Relaxed structures from a DFT study of these cases:
- F in place of one Rh atom 1.8 Å below the Rh(100) surface
- F in place of one Rh atom 3.7 Å below the Rh(100) surface

They can include metastable forms, forms that only their symmetry keeps from distorting, and reference structures, such as a clean host or a free molecule. Many lattices were held, and may come from another functional. Learned potentials proposed many of the starting structures, and made any amorphous part.

A slab (1 F and 47 Rh atoms), relaxed in rev-vdW-DF2 with the first 16 atoms held:
48
Lattice="7.6136 0 0 0 7.6136 0 0 0 23" pbc="T T F"
Rh 1.903 0 5.5
Rh 5.71 0 5.5
Rh 0 1.903 5.5
Rh 3.807 1.903 5.5
Rh 1.903 3.807 5.5
Rh 5.71 3.807 5.5
Rh 0 5.71 5.5
Rh 3.807 5.71 5.5
Rh 0 0 7.403
Rh 3.807 0 7.403
Rh 1.903 1.903 7.403
Rh 5.71 1.903 7.403
Rh 0 3.807 7.403
Rh 3.807 3.807 7.403
Rh 1.903 5.71 7.403
Rh 5.71 5.71 7.403
Rh 1.906 0.008 9.293
Rh 5.712 0.002 9.293
Rh 3.812 1.905 9.294
Rh 7.609 1.904 9.293
Rh 1.904 3.803 9.3
Rh 5.71 3.805 9.299
Rh 3.814 5.708 9.3
Rh 7.608 5.708 9.3
Rh 1.905 1.902 11.205
Rh 5.708 1.897 11.217
Rh 0.006 3.807 11.217
Rh 3.797 3.811 11.223
Rh 1.905 5.715 11.223
Rh 5.711 5.715 11.203
Rh 0.016 7.611 11.208
Rh 3.803 7.61 11.222
Rh 0.016 1.894 13.087
Rh 3.794 1.905 13.086
Rh 5.709 3.816 13.075
Rh 0.032 5.707 13.126
Rh 3.765 5.711 13.132
Rh 1.898 7.578 13.133
Rh 5.693 7.6 13.106
Rh 1.898 3.814 13.16
Rh 7.555 0.016 14.918
Rh 5.71 1.909 14.911
Rh 3.845 3.786 14.918
Rh 7.565 3.787 14.92
Rh 5.714 5.693 14.91
Rh 3.874 0.002 14.96
Rh 1.874 1.935 14.958
F 2.489 0.545 16.456

A slab (1 F and 47 Rh atoms), relaxed in rev-vdW-DF2 with the first 16 atoms held:
48
Lattice="7.6136 0 0 0 7.6136 0 0 0 23" pbc="T T F"
Rh 1.903 0 5.5
Rh 5.71 0 5.5
Rh 0 1.903 5.5
Rh 3.807 1.903 5.5
Rh 1.903 3.807 5.5
Rh 5.71 3.807 5.5
Rh 0 5.71 5.5
Rh 3.807 5.71 5.5
Rh 0 0 7.403
Rh 3.807 0 7.403
Rh 1.903 1.903 7.403
Rh 5.71 1.903 7.403
Rh 0 3.807 7.403
Rh 3.807 3.807 7.403
Rh 1.903 5.71 7.403
Rh 5.71 5.71 7.403
Rh 1.901 0.008 9.301
Rh 5.711 0.005 9.294
Rh 3.808 1.903 9.292
Rh 7.611 1.903 9.3
Rh 1.901 3.799 9.301
Rh 5.711 3.802 9.294
Rh 3.816 5.71 9.292
Rh 7.61 5.71 9.3
Rh 1.91 1.903 11.206
Rh 5.7 1.904 11.22
Rh 0.002 3.813 11.219
Rh 3.803 3.812 11.216
Rh 1.907 5.71 11.22
Rh 5.71 5.71 11.202
Rh 0.001 7.607 11.219
Rh 3.803 7.608 11.216
Rh 0.01 1.903 13.077
Rh 3.789 1.904 13.149
Rh 1.898 3.842 13.129
Rh 5.707 3.811 13.083
Rh 3.78 5.71 13.106
Rh 1.898 7.578 13.129
Rh 5.706 7.609 13.082
Rh 0.008 5.71 13.163
Rh 3.812 0.012 14.937
Rh 7.59 0.046 14.922
Rh 1.88 1.903 14.923
Rh 5.713 1.903 14.923
Rh 3.812 3.795 14.937
Rh 7.59 3.761 14.922
Rh 5.753 5.71 14.928
F 3.975 5.709 16.228

A slab (1 F and 47 Rh atoms), relaxed in rev-vdW-DF2 with the first 16 atoms held:
48
Lattice="7.6136 0 0 0 7.6136 0 0 0 23" pbc="T T F"
Rh 1.903 0 5.5
Rh 5.71 0 5.5
Rh 0 1.903 5.5
Rh 3.807 1.903 5.5
Rh 1.903 3.807 5.5
Rh 5.71 3.807 5.5
Rh 0 5.71 5.5
Rh 3.807 5.71 5.5
Rh 0 0 7.403
Rh 3.807 0 7.403
Rh 1.903 1.903 7.403
Rh 5.71 1.903 7.403
Rh 0 3.807 7.403
Rh 3.807 3.807 7.403
Rh 1.903 5.71 7.403
Rh 5.71 5.71 7.403
Rh 0 1.903 9.305
Rh 3.808 1.903 9.32
Rh 1.908 3.809 9.287
Rh 5.706 3.81 9.287
Rh 0 5.705 9.32
Rh 3.807 5.711 9.291
Rh 1.905 7.611 9.288
Rh 5.709 7.61 9.288
Rh 1.942 1.901 11.195
Rh 5.671 1.901 11.194
Rh 0.001 3.847 11.193
Rh 3.806 3.826 11.212
Rh 1.922 5.713 11.213
Rh 5.692 5.713 11.212
Rh 0 7.577 11.196
Rh 3.806 7.596 11.213
F 7.598 1.974 12.587
Rh 3.806 1.904 13.121
Rh 1.916 3.82 13.123
Rh 5.695 3.823 13.125
Rh 0 5.713 13.121
Rh 1.907 7.611 13.116
Rh 5.704 7.609 13.118
Rh 3.806 5.713 13.153
Rh 0 0.069 14.893
Rh 1.84 1.906 14.896
Rh 5.77 1.906 14.898
Rh 0 3.752 14.902
Rh 3.805 0.021 14.958
Rh 3.805 3.793 14.961
Rh 1.885 5.717 14.959
Rh 5.727 5.717 14.96

A slab (1 F and 47 Rh atoms), relaxed in rev-vdW-DF2 with the first 16 atoms held:
48
Lattice="7.6136 0 0 0 7.6136 0 0 0 23" pbc="T T F"
Rh 1.903 0 5.5
Rh 5.71 0 5.5
Rh 0 1.903 5.5
Rh 3.807 1.903 5.5
Rh 1.903 3.807 5.5
Rh 5.71 3.807 5.5
Rh 0 5.71 5.5
Rh 3.807 5.71 5.5
Rh 0 0 7.403
Rh 3.807 0 7.403
Rh 1.903 1.903 7.403
Rh 5.71 1.903 7.403
Rh 0 3.807 7.403
Rh 3.807 3.807 7.403
Rh 1.903 5.71 7.403
Rh 5.71 5.71 7.403
Rh 1.905 0.002 9.29
Rh 5.71 0 9.287
Rh 0 1.904 9.304
Rh 3.808 1.903 9.299
Rh 1.903 3.806 9.291
Rh 5.712 3.809 9.29
Rh 0 5.712 9.299
Rh 3.805 5.709 9.292
Rh 0.001 0.023 11.229
Rh 1.884 1.899 11.221
Rh 5.734 1.904 11.229
Rh 3.811 3.811 11.196
Rh 7.61 3.787 11.221
Rh 1.907 5.714 11.196
Rh 5.709 5.72 11.199
Rh 3.816 7.612 11.199
Rh 1.871 0.02 13.088
Rh 5.73 0.02 13.096
Rh 3.818 1.894 13.094
Rh 1.88 3.783 13.06
Rh 5.73 3.775 13.088
Rh 3.804 5.707 13.114
Rh 7.605 5.722 13.094
Rh 1.825 1.913 14.826
Rh 0.01 3.728 14.826
Rh 0.04 0.016 14.912
Rh 5.726 1.944 14.912
Rh 3.786 3.798 14.914
Rh 1.894 5.689 14.914
Rh 5.707 5.684 14.918
Rh 3.781 7.609 14.918
F 6.632 0.922 16.512

A slab (1 F and 47 Rh atoms), relaxed in rev-vdW-DF2 with the first 16 atoms held:
48
Lattice="7.6136 0 0 0 7.6136 0 0 0 23" pbc="T T F"
Rh 1.903 0 5.5
Rh 5.71 0 5.5
Rh 0 1.903 5.5
Rh 3.807 1.903 5.5
Rh 1.903 3.807 5.5
Rh 5.71 3.807 5.5
Rh 0 5.71 5.5
Rh 3.807 5.71 5.5
Rh 0 0 7.403
Rh 3.807 0 7.403
Rh 1.903 1.903 7.403
Rh 5.71 1.903 7.403
Rh 0 3.807 7.403
Rh 3.807 3.807 7.403
Rh 1.903 5.71 7.403
Rh 5.71 5.71 7.403
Rh 1.897 0.002 9.284
Rh 5.717 0.003 9.281
Rh 0.002 1.916 9.305
Rh 3.805 1.91 9.285
Rh 1.891 3.805 9.305
Rh 5.712 3.803 9.29
Rh 0.004 5.708 9.29
Rh 3.804 5.704 9.281
Rh 0.006 0 11.201
Rh 1.911 1.896 11.199
Rh 5.696 1.877 11.197
Rh 3.806 3.801 11.201
Rh 1.93 5.725 11.197
Rh 5.675 5.745 11.191
Rh 3.811 7.609 11.2
F 7.421 4.006 11.564
Rh 1.924 0.001 13.115
Rh 5.701 0 13.118
Rh 0.012 1.882 13.118
Rh 3.806 1.883 13.115
Rh 1.925 3.794 13.118
Rh 5.681 3.791 13.136
Rh 0.016 5.739 13.136
Rh 3.807 5.719 13.119
Rh 1.909 1.898 14.949
Rh 0.011 3.795 14.92
Rh 3.822 3.801 14.918
Rh 1.917 5.702 14.95
Rh 5.713 5.707 14.95
Rh 0.006 7.598 14.918
Rh 5.718 1.89 14.95
Rh 3.813 7.607 14.959

A slab (1 F and 47 Rh atoms), relaxed in rev-vdW-DF2 with the first 16 atoms held:
48
Lattice="7.6136 0 0 0 7.6136 0 0 0 23" pbc="T T F"
Rh 1.903 0 5.5
Rh 5.71 0 5.5
Rh 0 1.903 5.5
Rh 3.807 1.903 5.5
Rh 1.903 3.807 5.5
Rh 5.71 3.807 5.5
Rh 0 5.71 5.5
Rh 3.807 5.71 5.5
Rh 0 0 7.403
Rh 3.807 0 7.403
Rh 1.903 1.903 7.403
Rh 5.71 1.903 7.403
Rh 0 3.807 7.403
Rh 3.807 3.807 7.403
Rh 1.903 5.71 7.403
Rh 5.71 5.71 7.403
Rh 1.898 0.003 9.285
Rh 5.716 0.004 9.281
Rh 0.001 1.916 9.305
Rh 3.804 1.909 9.285
Rh 1.891 3.806 9.305
Rh 5.71 3.802 9.287
Rh 0.005 5.711 9.287
Rh 3.803 5.704 9.281
Rh 0.007 0.001 11.201
Rh 1.907 1.9 11.199
Rh 5.696 1.876 11.197
Rh 3.806 3.8 11.201
Rh 1.93 5.724 11.197
Rh 5.673 5.748 11.191
Rh 3.812 7.608 11.204
F 7.377 4.039 11.533
Rh 1.922 0.003 13.116
Rh 5.704 0.002 13.122
Rh 0.012 1.888 13.11
Rh 3.804 1.885 13.116
Rh 1.919 3.795 13.11
Rh 5.68 3.789 13.136
Rh 0.018 5.74 13.136
Rh 3.805 5.717 13.122
Rh 1.905 1.902 14.946
Rh 5.72 1.892 14.949
Rh 0.012 3.795 14.916
Rh 3.821 3.8 14.919
Rh 1.915 5.7 14.949
Rh 5.715 5.706 14.949
Rh 0.007 7.6 14.918
Rh 3.813 7.608 14.956
